Relaxed surfaces of AgPdO3 (Cmmm)

Miller indices refer to the conventional cell with roughly a = 7.2 Å, b = 10.6 Å, c = 3.1 Å. A slab's termination, or an adsorbate's site, needn't be the most stable one. Unless it was free, the lattice is the bulk crystal's, which may come from another functional.

A (110) slab (4 Ag, 12 O and 4 Pd atoms, net moment 0.8 μB), relaxed in r2SCAN with the first 10 atoms held:
20
Lattice="3.0994 0 0 0 6.3638 0 0 0 24.7732" pbc="T T F"
O 0 4.004 5.764
Ag 0 1.978 6.199
Pd 1.55 5.109 6.373
O 0 6.342 6.711
O 0 2.394 8.397
O 1.55 4.938 8.383
Ag 0 0 9.372
Pd 1.55 3.182 9.372
O 0 4.01 10.344
O 1.55 1.415 10.356
O 0 6.279 11.927
Ag 0 4.297 12.318
Pd 1.55 1.121 12.367
O 0 2.322 12.756
O 0 4.566 14.269
O 1.55 0.842 14.469
Ag 0 2.144 15.339
Pd 1.55 5.28 15.304
O 1.55 3.382 16.032
O 0 5.918 16.345

A (110) slab with O added as an adsorbate (8 Ag, 25 O and 8 Pd atoms, net moment 1.8 μB), relaxed in r2SCAN with the first 20 atoms held:
41
Lattice="6.1988 0 0 0 6.3638 0 0 0 24.7732" pbc="T T F"
O 0 5.914 5.903
O 3.099 5.914 5.903
O 1.55 3.363 6.22
O 4.649 3.363 6.22
Ag 0 2.125 6.921
Ag 3.099 2.125 6.921
Pd 1.55 5.27 6.94
Pd 4.649 5.27 6.94
O 1.55 0.821 7.794
O 4.649 0.821 7.794
O 0 4.554 7.967
O 3.099 4.554 7.967
O 0 2.306 9.479
O 3.099 2.306 9.479
Pd 1.55 1.106 9.918
Pd 4.649 1.106 9.918
Ag 0 4.288 9.918
Ag 3.099 4.288 9.918
O 0 6.271 10.356
O 3.099 6.271 10.356
O 1.538 1.385 11.915
O 4.664 1.39 11.921
O 3.091 4.015 11.894
O 6.194 4.04 11.911
Ag 0.012 0.006 12.932
Ag 3.084 0.009 12.913
Pd 1.543 3.173 12.876
Pd 4.642 3.176 12.868
O 3.09 2.386 13.847
O 4.591 4.96 13.828
O 6.19 2.465 13.915
O 1.563 4.919 13.861
O 0.115 6.265 15.471
O 3.257 6.331 15.609
Pd 4.775 5.052 15.837
Pd 1.701 5.1 15.881
Ag 0.049 1.836 16.125
Ag 3.22 1.968 16.051
O 3.199 3.981 16.48
O 0.132 3.934 16.569
O 5.736 4.637 17.62

A (110) slab with O added as an adsorbate (8 Ag, 25 O and 8 Pd atoms, net moment 3.8 μB), relaxed in r2SCAN with the first 20 atoms held:
41
Lattice="6.1988 0 0 0 6.3638 0 0 0 24.7732" pbc="T T F"
O 0 5.914 5.903
O 3.099 5.914 5.903
O 1.55 3.363 6.22
O 4.649 3.363 6.22
Ag 0 2.125 6.921
Ag 3.099 2.125 6.921
Pd 1.55 5.27 6.94
Pd 4.649 5.27 6.94
O 1.55 0.821 7.794
O 4.649 0.821 7.794
O 0 4.554 7.967
O 3.099 4.554 7.967
O 0 2.306 9.479
O 3.099 2.306 9.479
Pd 1.55 1.106 9.918
Pd 4.649 1.106 9.918
Ag 0 4.288 9.918
Ag 3.099 4.288 9.918
O 0 6.271 10.356
O 3.099 6.271 10.356
O 1.55 1.389 11.899
O 4.649 1.402 11.894
O 0.01 4.027 11.913
O 3.09 4.027 11.913
Ag 0.012 0.004 12.915
Ag 3.088 0.004 12.915
Pd 1.55 3.16 12.884
Pd 4.649 3.17 12.869
O 4.649 4.929 13.835
O 3.113 2.388 13.864
O 6.185 2.388 13.864
O 1.55 4.842 13.918
O 3.137 0.074 15.333
O 6.161 0.074 15.333
Pd 4.649 5.192 15.807
Pd 1.55 5.337 15.895
Ag 0.1 2.054 16.058
Ag 3 2.054 16.058
O 0.012 4.147 16.477
O 3.088 4.147 16.477
O 1.55 0.431 17.258

A (110) slab with O added as an adsorbate (8 Ag, 25 O and 8 Pd atoms, net moment 1.6 μB), relaxed in r2SCAN with the first 20 atoms held:
41
Lattice="6.1988 0 0 0 6.3638 0 0 0 24.7732" pbc="T T F"
O 0 5.914 5.903
O 3.099 5.914 5.903
O 1.55 3.363 6.22
O 4.649 3.363 6.22
Ag 0 2.125 6.921
Ag 3.099 2.125 6.921
Pd 1.55 5.27 6.94
Pd 4.649 5.27 6.94
O 1.55 0.821 7.794
O 4.649 0.821 7.794
O 0 4.554 7.967
O 3.099 4.554 7.967
O 0 2.306 9.479
O 3.099 2.306 9.479
Pd 1.55 1.106 9.918
Pd 4.649 1.106 9.918
Ag 0 4.288 9.918
Ag 3.099 4.288 9.918
O 0 6.271 10.356
O 3.099 6.271 10.356
O 1.538 1.388 11.906
O 4.661 1.388 11.906
O 0 4.046 11.92
O 3.099 4.013 11.898
Pd 1.552 3.158 12.872
Pd 4.647 3.158 12.872
Ag 0 6.352 12.923
Ag 3.099 6.362 12.91
O 3.099 2.364 13.844
O 0 2.436 13.9
O 1.618 4.906 13.87
O 4.581 4.906 13.87
O 0 6.239 15.431
O 3.099 6.332 15.634
Pd 1.559 5.069 15.863
Pd 4.64 5.069 15.863
Ag 0 1.799 16.099
Ag 3.099 1.968 16.07
O 0 3.907 16.451
O 3.099 3.983 16.503
O 0 4.553 17.668

A (110) slab with O added as an adsorbate (8 Ag, 25 O and 8 Pd atoms, net moment 2.7 μB), relaxed in r2SCAN with the first 20 atoms held:
41
Lattice="6.1988 0 0 0 6.3638 0 0 0 24.7732" pbc="T T F"
O 0 4.004 5.764
O 3.099 4.004 5.764
Ag 0 1.978 6.199
Ag 3.099 1.978 6.199
Pd 1.55 5.109 6.373
Pd 4.649 5.109 6.373
O 0 6.342 6.711
O 3.099 6.342 6.711
O 0 2.394 8.397
O 3.099 2.394 8.397
O 1.55 4.938 8.383
O 4.649 4.938 8.383
Ag 0 0 9.372
Ag 3.099 0 9.372
Pd 1.55 3.182 9.372
Pd 4.649 3.182 9.372
O 0 4.01 10.344
O 3.099 4.01 10.344
O 1.55 1.415 10.356
O 4.649 1.415 10.356
O 0 6.284 11.934
O 3.099 6.291 11.911
Ag 0 4.303 12.332
Ag 3.099 4.303 12.302
Pd 1.552 1.127 12.367
Pd 4.647 1.127 12.367
O 0 2.327 12.776
O 3.099 2.332 12.757
O 3.099 4.655 14.241
O 0 4.586 14.3
O 1.56 0.848 14.473
O 4.639 0.848 14.473
Ag 0 2.241 15.301
Ag 3.099 2.16 15.345
Pd 1.59 5.309 15.321
Pd 4.608 5.309 15.321
O 1.608 3.441 16.061
O 4.591 3.441 16.061
O 3.099 5.965 16.373
O 0 5.854 16.532
O 0 0.684 17.025

A (110) slab with O2H added as an adsorbate (8 Ag, 1 H, 26 O and 8 Pd atoms, net moment 2.7 μB), relaxed in r2SCAN with the first 20 atoms held:
43
Lattice="6.1988 0 0 0 6.3638 0 0 0 24.7732" pbc="T T F"
O 0 5.914 5.903
O 3.099 5.914 5.903
O 1.55 3.363 6.22
O 4.649 3.363 6.22
Ag 0 2.125 6.921
Ag 3.099 2.125 6.921
Pd 1.55 5.27 6.94
Pd 4.649 5.27 6.94
O 1.55 0.821 7.794
O 4.649 0.821 7.794
O 0 4.554 7.967
O 3.099 4.554 7.967
O 0 2.306 9.479
O 3.099 2.306 9.479
Pd 1.55 1.106 9.918
Pd 4.649 1.106 9.918
Ag 0 4.288 9.918
Ag 3.099 4.288 9.918
O 0 6.271 10.356
O 3.099 6.271 10.356
O 1.552 1.386 11.898
O 4.648 1.39 11.902
O 0.002 4.043 11.917
O 3.102 4.038 11.914
Ag 3.089 0 12.94
Pd 1.554 3.167 12.868
Pd 4.649 3.168 12.869
Ag 0.012 6.359 12.936
O 0.002 2.359 13.826
O 3.103 2.366 13.837
O 1.572 4.881 13.9
O 4.638 4.937 13.87
O 6.186 0.039 15.44
O 3.094 0.06 15.509
Pd 1.533 5.229 15.929
Pd 4.639 5.18 15.854
Ag 6.191 2.036 16.012
Ag 3.086 2.066 16.047
O 6.171 4.046 16.452
O 3.112 4.083 16.484
O 1.517 6.016 17.766
O 0.22 6.075 18.303
H 0.074 5.161 18.595

A (110) slab with O2H added as an adsorbate (8 Ag, 1 H, 26 O and 8 Pd atoms, net moment 2.9 μB), relaxed in r2SCAN with the first 20 atoms held:
43
Lattice="6.1988 0 0 0 6.3638 0 0 0 24.7732" pbc="T T F"
O 0 5.914 5.903
O 3.099 5.914 5.903
O 1.55 3.363 6.22
O 4.649 3.363 6.22
Ag 0 2.125 6.921
Ag 3.099 2.125 6.921
Pd 1.55 5.27 6.94
Pd 4.649 5.27 6.94
O 1.55 0.821 7.794
O 4.649 0.821 7.794
O 0 4.554 7.967
O 3.099 4.554 7.967
O 0 2.306 9.479
O 3.099 2.306 9.479
Pd 1.55 1.106 9.918
Pd 4.649 1.106 9.918
Ag 0 4.288 9.918
Ag 3.099 4.288 9.918
O 0 6.271 10.356
O 3.099 6.271 10.356
O 1.55 1.391 11.907
O 4.648 1.402 11.894
O 0.009 4.019 11.921
O 3.084 4.022 11.922
Pd 1.545 3.15 12.899
Pd 4.647 3.169 12.877
Ag -0.001 6.359 12.904
Ag 3.085 6.356 12.9
O 4.634 4.93 13.838
O 3.12 2.364 13.871
O 6.177 2.359 13.866
O 1.529 4.867 13.926
O 3.09 0.033 15.419
O 6.166 0.041 15.44
Pd 4.634 5.169 15.828
Pd 1.528 5.233 15.881
Ag 0.03 2.049 16.028
Ag 2.997 2.04 15.998
O 3.081 4.079 16.482
O 6.167 4.082 16.47
O 1.659 1.287 17.682
O 1.534 6.223 17.8
H 2.369 5.964 18.224
